Relaxed surfaces of SiGaAl2As3Ge (R3m)

Miller indices refer to the conventional cell with roughly a = 4.0 Å, c = 39.2 Å. A slab's termination, or an adsorbate's site, needn't be the most stable one. Unless it was free, the lattice is the bulk crystal's, which may come from another functional.

A (11-20) slab with NH added as an adsorbate (8 Al, 12 As, 4 Ga, 4 Ge, 1 H, 1 N and 4 Si atoms), relaxed in r2SCAN with the first 16 atoms held:
34
Lattice="6.9046 0 0 2.3015 13.0615 0 0 0 19.9196" pbc="T T F"
As 2.291 5.666 5.449
As 6.888 2.332 5.479
As 4.596 8.985 5.457
Ge 6.849 12.402 5.532
Al 2.079 3.381 6.168
Al 4.377 6.691 6.163
Ga 6.69 9.995 6.195
Si 6.677 0.137 6.27
Al 5.864 3.156 7.57
Al 1.283 6.405 7.57
Ga 3.582 9.704 7.602
As 5.86 5.603 7.747
As 8.176 8.852 7.747
Ge 3.609 12.187 7.744
Si 5.885 13.017 7.68
As 3.555 2.344 7.786
As 7.005 2.307 9.634
Ge 7.138 12.189 9.599
As 2.386 5.59 9.672
As 4.636 8.884 9.717
Al 2.404 3.145 9.835
Al 4.707 6.421 9.844
Ga 6.969 9.7 9.805
Si 2.506 12.96 9.771
Al 5.511 3.369 11.219
Al 7.75 6.618 11.231
Ga 2.987 9.937 11.232
Si 3.707 0.168 11.385
As 3.41 2.384 11.969
As 5.679 5.629 11.969
As 7.859 8.885 11.972
Ge 3.09 12.282 12.115
H 5.387 11.254 12.332
N 5.063 12.218 12.321

A (11-20) slab with NH added as an adsorbate (8 Al, 12 As, 4 Ga, 4 Ge, 1 H, 1 N and 4 Si atoms), relaxed in r2SCAN with the first 16 atoms held:
34
Lattice="6.9046 0 0 2.3015 13.0615 0 0 0 19.9196" pbc="T T F"
As 2.291 5.666 5.449
As 6.888 2.332 5.479
As 4.596 8.985 5.457
Ge 6.849 12.402 5.532
Al 2.079 3.381 6.168
Al 4.377 6.691 6.163
Ga 6.69 9.995 6.195
Si 6.677 0.137 6.27
Al 5.864 3.156 7.57
Al 1.283 6.405 7.57
Ga 3.582 9.704 7.602
As 5.86 5.603 7.747
As 8.176 8.852 7.747
Ge 3.609 12.187 7.744
Si 5.885 13.017 7.68
As 3.555 2.344 7.786
As 6.97 2.403 9.632
Si 0.111 0.025 9.707
As 2.388 5.589 9.671
As 4.744 8.843 9.654
Ge 6.957 12.204 9.715
Al 4.713 6.4 9.835
Ga 7.069 9.71 9.827
Al 2.435 3.143 9.883
N 3.538 13.048 11.125
Al 7.795 6.673 11.245
Al 5.428 3.375 11.268
Si 5.424 13.011 11.442
Ga 3.435 9.747 11.505
H 0.958 0.822 11.644
As 3.382 2.298 11.997
As 5.697 5.663 11.967
As 8.061 8.949 11.977
Ge 3.924 11.807 12.895

A (11-20) slab with NH added as an adsorbate (8 Al, 12 As, 4 Ga, 4 Ge, 1 H, 1 N and 4 Si atoms), relaxed in r2SCAN with the first 16 atoms held:
34
Lattice="6.9046 0 0 2.3015 13.0615 0 0 0 19.9196" pbc="T T F"
As 2.291 5.666 5.449
As 6.888 2.332 5.479
As 4.596 8.985 5.457
Ge 6.849 12.402 5.532
Al 2.079 3.381 6.168
Al 4.377 6.691 6.163
Ga 6.69 9.995 6.195
Si 6.677 0.137 6.27
Al 5.864 3.156 7.57
Al 1.283 6.405 7.57
Ga 3.582 9.704 7.602
As 5.86 5.603 7.747
As 8.176 8.852 7.747
Ge 3.609 12.187 7.744
Si 5.885 13.017 7.68
As 3.555 2.344 7.786
As 6.963 2.303 9.602
As 2.42 5.562 9.712
As 4.708 8.852 9.699
Ge 6.999 12.278 9.673
Al 2.36 3.114 9.769
Ga 7.005 9.767 9.821
Si 2.416 12.96 9.768
Al 4.751 6.388 9.86
N 2.788 2.033 11.274
Al 7.827 6.702 11.251
Ga 3.236 9.998 11.283
Si 3.298 0.215 11.363
Al 5.759 3.288 11.454
H 1.906 2.03 11.794
As 5.762 5.636 11.994
As 8.023 8.995 11.957
Ge 3.379 12.396 11.964
As 4.149 1.926 12.783

A (11-20) slab with NH added as an adsorbate (8 Al, 12 As, 4 Ga, 4 Ge, 1 H, 1 N and 4 Si atoms), relaxed in r2SCAN with the first 16 atoms held:
34
Lattice="6.9046 0 0 2.3015 13.0615 0 0 0 19.9196" pbc="T T F"
As 2.291 5.666 5.449
As 6.888 2.332 5.479
As 4.596 8.985 5.457
Ge 6.849 12.402 5.532
Al 2.079 3.381 6.168
Al 4.377 6.691 6.163
Ga 6.69 9.995 6.195
Si 6.677 0.137 6.27
Al 5.864 3.156 7.57
Al 1.283 6.405 7.57
Ga 3.582 9.704 7.602
As 5.86 5.603 7.747
As 8.176 8.852 7.747
Ge 3.609 12.187 7.744
Si 5.885 13.017 7.68
As 3.555 2.344 7.786
Ge 7.083 12.156 9.643
As 6.968 2.36 9.662
As 2.389 5.665 9.655
As 4.721 8.859 9.673
Si 2.438 13.017 9.725
Al 2.396 3.226 9.818
Ga 7.037 9.681 9.8
Al 4.749 6.399 9.872
Ga 3.235 10.033 11.206
Al 7.801 6.719 11.262
Si 5.673 12.992 11.309
N 3.485 3.136 11.351
Al 5.452 3.292 11.372
H 3.138 3.894 11.941
Ge 3.408 12.461 11.905
As 5.756 5.649 11.985
As 8.042 9.021 11.965
As 4.103 1.733 12.687

A (11-20) slab with NH2 added as an adsorbate (8 Al, 12 As, 4 Ga, 4 Ge, 2 H, 1 N and 4 Si atoms, net moment 1 μB), relaxed in r2SCAN with the first 16 atoms held:
35
Lattice="6.9046 0 0 2.3015 13.0615 0 0 0 19.9196" pbc="T T F"
As 2.291 5.666 5.449
As 6.888 2.332 5.479
As 4.596 8.985 5.457
Ge 6.849 12.402 5.532
Al 2.079 3.381 6.168
Al 4.377 6.691 6.163
Ga 6.69 9.995 6.195
Si 6.677 0.137 6.27
Al 5.864 3.156 7.57
Al 1.283 6.405 7.57
Ga 3.582 9.704 7.602
As 5.86 5.603 7.747
As 8.176 8.852 7.747
Ge 3.609 12.187 7.744
Si 5.885 13.017 7.68
As 3.555 2.344 7.786
As 7.003 2.362 9.657
As 2.407 5.592 9.669
As 4.748 8.837 9.66
Ge 6.988 12.243 9.667
Si 2.361 13.033 9.685
Al 4.738 6.391 9.843
Ga 7.048 9.762 9.8
Al 2.433 3.136 9.875
Al 7.827 6.678 11.241
Ga 3.226 9.87 11.226
Al 5.524 3.398 11.293
Ge 3.652 12.267 11.547
Si 3.628 0.081 11.622
As 3.432 2.414 11.991
As 5.745 5.692 11.977
As 8.03 8.973 11.967
H 7.112 11.597 13.009
N 6.837 12.57 12.967
H 6.69 12.952 13.889

A (11-20) slab with NH2 added as an adsorbate (8 Al, 12 As, 4 Ga, 4 Ge, 2 H, 1 N and 4 Si atoms, net moment 1 μB), relaxed in r2SCAN with the first 16 atoms held:
35
Lattice="6.9046 0 0 2.3015 13.0615 0 0 0 19.9196" pbc="T T F"
As 2.291 5.666 5.449
As 6.888 2.332 5.479
As 4.596 8.985 5.457
Ge 6.849 12.402 5.532
Al 2.079 3.381 6.168
Al 4.377 6.691 6.163
Ga 6.69 9.995 6.195
Si 6.677 0.137 6.27
Al 5.864 3.156 7.57
Al 1.283 6.405 7.57
Ga 3.582 9.704 7.602
As 5.86 5.603 7.747
As 8.176 8.852 7.747
Ge 3.609 12.187 7.744
Si 5.885 13.017 7.68
As 3.555 2.344 7.786
Si 0.072 0.06 9.642
As 6.957 2.418 9.645
As 4.75 8.798 9.649
As 2.417 5.603 9.677
Ge 7.048 12.197 9.677
Al 2.391 3.145 9.837
Ga 7.043 9.707 9.824
Al 4.774 6.317 9.897
Si 3.327 0.265 11.195
Ga 3.2 9.793 11.201
Al 7.801 6.612 11.29
Ge 3.55 12.244 11.547
Al 5.829 3.102 11.759
As 3.424 2.411 11.952
As 5.762 5.586 11.989
As 8.012 8.941 11.983
N 6.677 2.102 13.004
H 0.755 2.232 13.21
H 6.209 1.787 13.843

A (11-20) slab (8 Al, 12 As, 4 Ga, 4 Ge and 4 Si atoms), relaxed in r2SCAN with the first 16 atoms held:
32
Lattice="6.9046 0 0 2.3015 13.0615 0 0 0 19.9196" pbc="T T F"
As 2.291 5.666 5.449
As 6.888 2.332 5.479
As 4.596 8.985 5.457
Ge 6.849 12.402 5.532
Al 2.079 3.381 6.168
Al 4.377 6.691 6.163
Ga 6.69 9.995 6.195
Si 6.677 0.137 6.27
Al 5.864 3.156 7.57
Al 1.283 6.405 7.57
Ga 3.582 9.704 7.602
As 5.86 5.603 7.747
As 8.176 8.852 7.747
Ge 3.609 12.187 7.744
Si 5.885 13.017 7.68
As 3.555 2.344 7.786
As 7.007 2.342 9.633
As 2.406 5.602 9.672
As 4.723 8.852 9.672
Ge 7.06 12.188 9.679
Si 2.432 13.015 9.74
Al 2.412 3.154 9.85
Al 4.734 6.405 9.848
Ga 7.034 9.703 9.817
Si 3.224 0.134 11.159
Al 5.532 3.383 11.25
Ga 3.239 9.997 11.224
Al 7.829 6.693 11.256
As 3.436 2.332 11.941
Ge 3.392 12.403 11.892
As 5.743 5.667 11.969
As 8.05 8.985 11.962
